Relaxed structures from a DFT study of HCHO adsorbed on bare Ir(111)

They can include metastable forms and reference structures, such as a clean host or a free molecule. Learned potentials proposed many of the starting structures, and made any amorphous part.

A slab (CH2Ir64O), relaxed in r2SCAN+rVV10 with the first 32 atoms held:
68
Lattice="10.8437 0 0 -5.4218 9.3909 0 0 0 24" pbc="T T F"
Ir 0 1.565 5
Ir 2.711 1.565 5
Ir 5.422 1.565 5
Ir 8.133 1.565 5
Ir -1.355 3.913 5
Ir 1.355 3.913 5
Ir 4.066 3.913 5
Ir 6.777 3.913 5
Ir -2.711 6.261 5
Ir 0 6.261 5
Ir 2.711 6.261 5
Ir 5.422 6.261 5
Ir -4.066 8.608 5
Ir -1.355 8.608 5
Ir 1.355 8.608 5
Ir 4.066 8.608 5
Ir 1.355 0.783 7.213
Ir 4.066 0.783 7.213
Ir 6.777 0.783 7.213
Ir 9.488 0.783 7.213
Ir 0 3.13 7.213
Ir 2.711 3.13 7.213
Ir 5.422 3.13 7.213
Ir 8.133 3.13 7.213
Ir -1.355 5.478 7.213
Ir 1.355 5.478 7.213
Ir 4.066 5.478 7.213
Ir 6.777 5.478 7.213
Ir -2.711 7.826 7.213
Ir 0 7.826 7.213
Ir 2.711 7.826 7.213
Ir 5.422 7.826 7.213
Ir 6.783 2.343 9.389
Ir -1.349 2.351 9.389
Ir 1.367 2.361 9.392
Ir 4.074 2.35 9.397
Ir -2.703 4.695 9.387
Ir 0.011 4.699 9.395
Ir 2.715 4.708 9.399
Ir 5.422 4.697 9.39
Ir -4.063 7.038 9.397
Ir -1.343 7.04 9.398
Ir 1.357 7.029 9.42
Ir 4.054 7.034 9.395
Ir -2.692 9.387 9.391
Ir 0.027 9.37 9.432
Ir 2.705 9.373 9.407
Ir 5.422 9.384 9.382
Ir 4.118 8.632 11.54
Ir 0.008 1.568 11.559
Ir 2.709 1.569 11.562
Ir 5.42 1.586 11.565
Ir 8.142 1.582 11.558
Ir -1.361 3.895 11.557
Ir 1.363 3.902 11.559
Ir 4.072 3.921 11.565
Ir 6.781 3.91 11.562
Ir -0.052 6.24 11.616
Ir -2.735 6.259 11.557
Ir 5.434 6.257 11.565
Ir -4.059 8.618 11.56
Ir -1.376 8.623 11.563
Ir 1.358 8.63 11.632
Ir 2.722 6.275 11.737
H -0.231 6.239 13.195
C 2.376 6.989 13.516
O 1.774 8.079 13.66
H 2.681 6.474 14.441

A slab (CH2Ir64O), relaxed in rev-vdW-DF2 with the first 32 atoms held:
68
Lattice="10.9141 0 0 -5.4571 9.4519 0 0 0 24.156" pbc="T T F"
Ir 0 1.575 5.033
Ir 2.729 1.575 5.033
Ir 5.457 1.575 5.033
Ir 8.186 1.575 5.033
Ir -1.364 3.938 5.033
Ir 1.364 3.938 5.033
Ir 4.092 3.938 5.033
Ir 6.821 3.938 5.033
Ir -2.729 6.302 5.033
Ir 0 6.302 5.033
Ir 2.729 6.302 5.033
Ir 5.457 6.302 5.033
Ir -4.092 8.664 5.033
Ir -1.364 8.664 5.033
Ir 1.364 8.664 5.033
Ir 4.092 8.664 5.033
Ir 1.364 0.788 7.26
Ir 4.092 0.788 7.26
Ir 6.821 0.788 7.26
Ir 9.55 0.788 7.26
Ir 0 3.15 7.26
Ir 2.729 3.15 7.26
Ir 5.457 3.15 7.26
Ir 8.186 3.15 7.26
Ir -1.364 5.514 7.26
Ir 1.364 5.514 7.26
Ir 4.092 5.514 7.26
Ir 6.821 5.514 7.26
Ir -2.729 7.877 7.26
Ir 0 7.877 7.26
Ir 2.729 7.877 7.26
Ir 5.457 7.877 7.26
Ir -1.358 2.358 9.447
Ir 6.825 2.355 9.449
Ir -2.725 4.721 9.447
Ir 5.458 4.721 9.449
Ir -4.091 7.085 9.447
Ir -1.357 7.087 9.447
Ir 2.736 9.45 9.445
Ir -5.45 9.45 9.449
Ir 1.37 2.361 9.455
Ir 4.098 2.356 9.454
Ir 2.729 4.727 9.454
Ir 0.007 4.755 9.488
Ir 1.369 7.098 9.467
Ir 4.093 7.088 9.45
Ir -2.697 9.435 9.49
Ir 0.014 9.444 9.468
Ir -0.004 1.573 11.638
Ir 2.729 1.575 11.641
Ir 5.454 1.601 11.636
Ir 8.184 1.573 11.634
Ir -1.369 3.918 11.635
Ir 1.364 3.935 11.642
Ir 4.091 3.933 11.642
Ir 6.818 3.928 11.638
Ir -2.777 6.273 11.624
Ir 2.754 6.28 11.637
Ir 5.449 6.297 11.637
Ir -4.113 8.662 11.637
Ir 4.097 8.663 11.634
Ir -0.038 6.285 11.696
Ir -1.393 8.638 11.696
Ir 1.399 8.678 11.714
O -0.496 7.582 13.375
C 0.709 8.282 13.654
H 1.404 7.63 14.205
H 0.485 9.213 14.196

A slab (CH2Ir64O), relaxed in vdW-DF2 with the first 32 atoms held:
68
Lattice="11.2731 0 0 -5.6365 9.7628 0 0 0 24.9504" pbc="T T F"
Ir 0 1.627 5.198
Ir 2.818 1.627 5.198
Ir 5.637 1.627 5.198
Ir 8.455 1.627 5.198
Ir -1.409 4.068 5.198
Ir 1.409 4.068 5.198
Ir 4.227 4.068 5.198
Ir 7.045 4.068 5.198
Ir -2.818 6.509 5.198
Ir 0 6.509 5.198
Ir 2.818 6.509 5.198
Ir 5.637 6.509 5.198
Ir -4.227 8.949 5.198
Ir -1.409 8.949 5.198
Ir 1.409 8.949 5.198
Ir 4.227 8.949 5.198
Ir 1.409 0.814 7.499
Ir 4.227 0.814 7.499
Ir 7.045 0.814 7.499
Ir 9.864 0.814 7.499
Ir 0 3.254 7.499
Ir 2.818 3.254 7.499
Ir 5.637 3.254 7.499
Ir 8.455 3.254 7.499
Ir -1.409 5.695 7.499
Ir 1.409 5.695 7.499
Ir 4.227 5.695 7.499
Ir 7.045 5.695 7.499
Ir -2.818 8.136 7.499
Ir 0 8.136 7.499
Ir 2.818 8.136 7.499
Ir 5.637 8.136 7.499
Ir 2.822 9.761 9.747
Ir 0.005 0.001 9.753
Ir -1.404 2.437 9.751
Ir 1.411 2.44 9.76
Ir 4.231 2.433 9.758
Ir 7.047 2.433 9.753
Ir -2.817 4.878 9.752
Ir 0.004 4.924 9.806
Ir 2.815 4.885 9.759
Ir 5.634 4.878 9.754
Ir -1.402 7.324 9.752
Ir 1.413 7.338 9.777
Ir 4.225 7.323 9.755
Ir 7.045 7.319 9.751
Ir -2.78 9.742 9.808
Ir 0.017 9.754 9.778
Ir -0.007 1.625 12.017
Ir 2.816 1.63 12.022
Ir 8.448 1.624 12.016
Ir 5.631 1.664 12.016
Ir -1.419 4.043 12.017
Ir 1.408 4.065 12.023
Ir 4.22 4.061 12.024
Ir 7.041 4.055 12.018
Ir -2.881 6.474 12.005
Ir 2.85 6.483 12.016
Ir 5.625 6.505 12.017
Ir -4.259 8.947 12.018
Ir 4.226 8.95 12.015
Ir -0.049 6.477 12.086
Ir -1.462 8.926 12.085
Ir 1.461 8.973 12.133
O -0.487 7.848 13.804
C 0.724 8.553 14.101
H 1.412 7.905 14.644
H 0.5 9.474 14.639

A slab (CH2Ir64O), relaxed in RPBE with the first 32 atoms held:
68
Lattice="10.9911 0 0 -5.4956 9.5186 0 0 0 24.3264" pbc="T T F"
Ir 0 1.586 5.068
Ir 2.748 1.586 5.068
Ir 5.496 1.586 5.068
Ir 8.244 1.586 5.068
Ir -1.373 3.966 5.068
Ir 1.373 3.966 5.068
Ir 4.121 3.966 5.068
Ir 6.869 3.966 5.068
Ir -2.748 6.346 5.068
Ir 0 6.346 5.068
Ir 2.748 6.346 5.068
Ir 5.496 6.346 5.068
Ir -4.121 8.725 5.068
Ir -1.373 8.725 5.068
Ir 1.373 8.725 5.068
Ir 4.121 8.725 5.068
Ir 1.373 0.794 7.311
Ir 4.121 0.794 7.311
Ir 6.869 0.794 7.311
Ir 9.617 0.794 7.311
Ir 0 3.173 7.311
Ir 2.748 3.173 7.311
Ir 5.496 3.173 7.311
Ir 8.244 3.173 7.311
Ir -1.373 5.553 7.311
Ir 1.373 5.553 7.311
Ir 4.121 5.553 7.311
Ir 6.869 5.553 7.311
Ir -2.748 7.932 7.311
Ir 0 7.932 7.311
Ir 2.748 7.932 7.311
Ir 5.496 7.932 7.311
Ir -1.368 2.374 9.511
Ir 1.379 2.377 9.518
Ir 4.127 2.372 9.518
Ir 6.873 2.371 9.512
Ir -2.744 4.754 9.51
Ir 2.748 4.76 9.518
Ir 5.496 4.755 9.512
Ir -4.12 7.135 9.51
Ir -1.366 7.138 9.511
Ir 1.378 7.149 9.532
Ir 4.121 7.138 9.513
Ir -5.489 9.517 9.513
Ir 0.015 9.51 9.533
Ir 2.753 9.515 9.509
Ir 0.007 4.791 9.555
Ir -2.714 9.5 9.557
Ir -0.005 1.584 11.716
Ir 2.746 1.588 11.72
Ir 5.492 1.615 11.713
Ir 8.241 1.584 11.712
Ir -1.379 3.945 11.713
Ir 1.374 3.961 11.72
Ir 4.119 3.961 11.72
Ir 6.866 3.955 11.715
Ir -2.799 6.316 11.7
Ir 2.775 6.323 11.714
Ir 5.486 6.342 11.715
Ir -4.144 8.723 11.715
Ir 4.125 8.724 11.712
Ir -0.041 6.331 11.776
Ir -1.403 8.697 11.775
Ir 1.408 8.739 11.809
O -0.496 7.636 13.49
C 0.716 8.341 13.76
H 1.412 7.695 14.312
H 0.495 9.27 14.303

A slab (CH2Ir64O), relaxed in rev-vdW-DF2 with the first 32 atoms held:
68
Lattice="10.9141 0 0 -5.4571 9.4519 0 0 0 24.156" pbc="T T F"
Ir 0 1.575 5.033
Ir 2.729 1.575 5.033
Ir 5.457 1.575 5.033
Ir 8.186 1.575 5.033
Ir -1.364 3.938 5.033
Ir 1.364 3.938 5.033
Ir 4.092 3.938 5.033
Ir 6.821 3.938 5.033
Ir -2.729 6.302 5.033
Ir 0 6.302 5.033
Ir 2.729 6.302 5.033
Ir 5.457 6.302 5.033
Ir -4.092 8.664 5.033
Ir -1.364 8.664 5.033
Ir 1.364 8.664 5.033
Ir 4.092 8.664 5.033
Ir 1.364 0.788 7.26
Ir 4.092 0.788 7.26
Ir 6.821 0.788 7.26
Ir 9.55 0.788 7.26
Ir 0 3.15 7.26
Ir 2.729 3.15 7.26
Ir 5.457 3.15 7.26
Ir 8.186 3.15 7.26
Ir -1.364 5.514 7.26
Ir 1.364 5.514 7.26
Ir 4.092 5.514 7.26
Ir 6.821 5.514 7.26
Ir -2.729 7.877 7.26
Ir 0 7.877 7.26
Ir 2.729 7.877 7.26
Ir 5.457 7.877 7.26
Ir -1.359 2.366 9.449
Ir -2.722 4.726 9.449
Ir 5.457 9.447 9.442
Ir 1.375 2.376 9.452
Ir 4.099 2.366 9.457
Ir 6.826 2.359 9.45
Ir 0.01 4.729 9.456
Ir 2.732 4.739 9.461
Ir 5.457 4.727 9.451
Ir -4.09 7.085 9.456
Ir -1.353 7.086 9.459
Ir 1.365 7.075 9.481
Ir 4.079 7.08 9.457
Ir -2.711 9.449 9.451
Ir 0.027 9.432 9.492
Ir 2.722 9.435 9.468
Ir 0.007 1.578 11.634
Ir 2.726 1.58 11.638
Ir 5.454 1.596 11.64
Ir 8.194 1.593 11.634
Ir -1.371 3.921 11.633
Ir 1.37 3.928 11.635
Ir 4.097 3.946 11.641
Ir 6.824 3.936 11.638
Ir -2.754 6.3 11.633
Ir 5.468 6.298 11.641
Ir -4.087 8.675 11.635
Ir -1.386 8.68 11.639
Ir 4.144 8.689 11.616
Ir -0.053 6.281 11.686
Ir 1.365 8.688 11.705
Ir 2.738 6.317 11.807
H -0.229 6.279 13.28
C 2.389 7.028 13.599
O 1.779 8.122 13.749
H 2.696 6.506 14.528

A slab (CH2Ir64O), relaxed in vdW-DF2 with the first 32 atoms held:
68
Lattice="11.2731 0 0 -5.6365 9.7628 0 0 0 24.9504" pbc="T T F"
Ir 0 1.627 5.198
Ir 2.818 1.627 5.198
Ir 5.637 1.627 5.198
Ir 8.455 1.627 5.198
Ir -1.409 4.068 5.198
Ir 1.409 4.068 5.198
Ir 4.227 4.068 5.198
Ir 7.045 4.068 5.198
Ir -2.818 6.509 5.198
Ir 0 6.509 5.198
Ir 2.818 6.509 5.198
Ir 5.637 6.509 5.198
Ir -4.227 8.949 5.198
Ir -1.409 8.949 5.198
Ir 1.409 8.949 5.198
Ir 4.227 8.949 5.198
Ir 1.409 0.814 7.499
Ir 4.227 0.814 7.499
Ir 7.045 0.814 7.499
Ir 9.864 0.814 7.499
Ir 0 3.254 7.499
Ir 2.818 3.254 7.499
Ir 5.637 3.254 7.499
Ir 8.455 3.254 7.499
Ir -1.409 5.695 7.499
Ir 1.409 5.695 7.499
Ir 4.227 5.695 7.499
Ir 7.045 5.695 7.499
Ir -2.818 8.136 7.499
Ir 0 8.136 7.499
Ir 2.818 8.136 7.499
Ir 5.637 8.136 7.499
Ir 5.633 9.758 9.744
Ir -1.406 2.448 9.753
Ir 4.231 2.446 9.762
Ir 7.047 2.438 9.755
Ir 1.419 2.46 9.757
Ir -2.814 4.884 9.753
Ir 0.011 4.891 9.763
Ir 2.818 4.904 9.769
Ir 5.631 4.886 9.756
Ir -1.397 7.32 9.767
Ir 1.405 7.304 9.792
Ir 4.207 7.312 9.763
Ir 7.046 7.32 9.762
Ir 0.033 9.738 9.812
Ir 2.808 9.742 9.776
Ir -2.799 9.762 9.755
Ir 0.007 1.633 12.014
Ir 2.812 1.634 12.017
Ir 8.464 1.648 12.014
Ir 5.628 1.658 12.021
Ir -1.419 4.045 12.011
Ir 1.414 4.061 12.016
Ir 4.227 4.084 12.025
Ir 7.046 4.066 12.018
Ir -2.854 6.511 12.011
Ir 5.645 6.506 12.023
Ir -4.223 8.963 12.015
Ir -1.439 8.97 12.02
Ir 4.289 8.981 11.989
Ir -0.072 6.48 12.091
Ir 1.402 8.981 12.093
Ir 2.83 6.526 12.25
H -0.222 6.486 13.697
C 2.481 7.262 14.066
O 1.87 8.354 14.22
H 2.802 6.742 14.981

A slab (CH2Ir64O), relaxed in RPBE with the first 32 atoms held:
68
Lattice="10.9911 0 0 -5.4956 9.5186 0 0 0 24.3264" pbc="T T F"
Ir 0 1.586 5.068
Ir 2.748 1.586 5.068
Ir 5.496 1.586 5.068
Ir 8.244 1.586 5.068
Ir -1.373 3.966 5.068
Ir 1.373 3.966 5.068
Ir 4.121 3.966 5.068
Ir 6.869 3.966 5.068
Ir -2.748 6.346 5.068
Ir 0 6.346 5.068
Ir 2.748 6.346 5.068
Ir 5.496 6.346 5.068
Ir -4.121 8.725 5.068
Ir -1.373 8.725 5.068
Ir 1.373 8.725 5.068
Ir 4.121 8.725 5.068
Ir 1.373 0.794 7.311
Ir 4.121 0.794 7.311
Ir 6.869 0.794 7.311
Ir 9.617 0.794 7.311
Ir 0 3.173 7.311
Ir 2.748 3.173 7.311
Ir 5.496 3.173 7.311
Ir 8.244 3.173 7.311
Ir -1.373 5.553 7.311
Ir 1.373 5.553 7.311
Ir 4.121 5.553 7.311
Ir 6.869 5.553 7.311
Ir -2.748 7.932 7.311
Ir 0 7.932 7.311
Ir 2.748 7.932 7.311
Ir 5.496 7.932 7.311
Ir -1.368 2.383 9.512
Ir 1.385 2.394 9.516
Ir 4.128 2.383 9.521
Ir 6.874 2.375 9.514
Ir -2.741 4.759 9.512
Ir 0.011 4.763 9.52
Ir 2.751 4.774 9.525
Ir 5.494 4.761 9.515
Ir -4.119 7.134 9.52
Ir -1.362 7.136 9.523
Ir 1.375 7.124 9.547
Ir 4.108 7.129 9.52
Ir -2.729 9.515 9.515
Ir 2.741 9.5 9.532
Ir 5.496 9.512 9.506
Ir 0.029 9.497 9.56
Ir 0.007 1.59 11.712
Ir 2.745 1.591 11.716
Ir 5.492 1.609 11.718
Ir 8.251 1.605 11.711
Ir -1.381 3.947 11.71
Ir 1.38 3.955 11.713
Ir 4.125 3.975 11.72
Ir 6.871 3.963 11.716
Ir -2.775 6.345 11.71
Ir 5.506 6.342 11.719
Ir -4.115 8.736 11.713
Ir -1.397 8.742 11.717
Ir 4.175 8.751 11.692
Ir -0.057 6.322 11.771
Ir 1.376 8.749 11.789
Ir 2.756 6.365 11.909
H -0.242 6.315 13.359
C 2.41 7.075 13.708
O 1.804 8.171 13.878
H 2.724 6.543 14.629
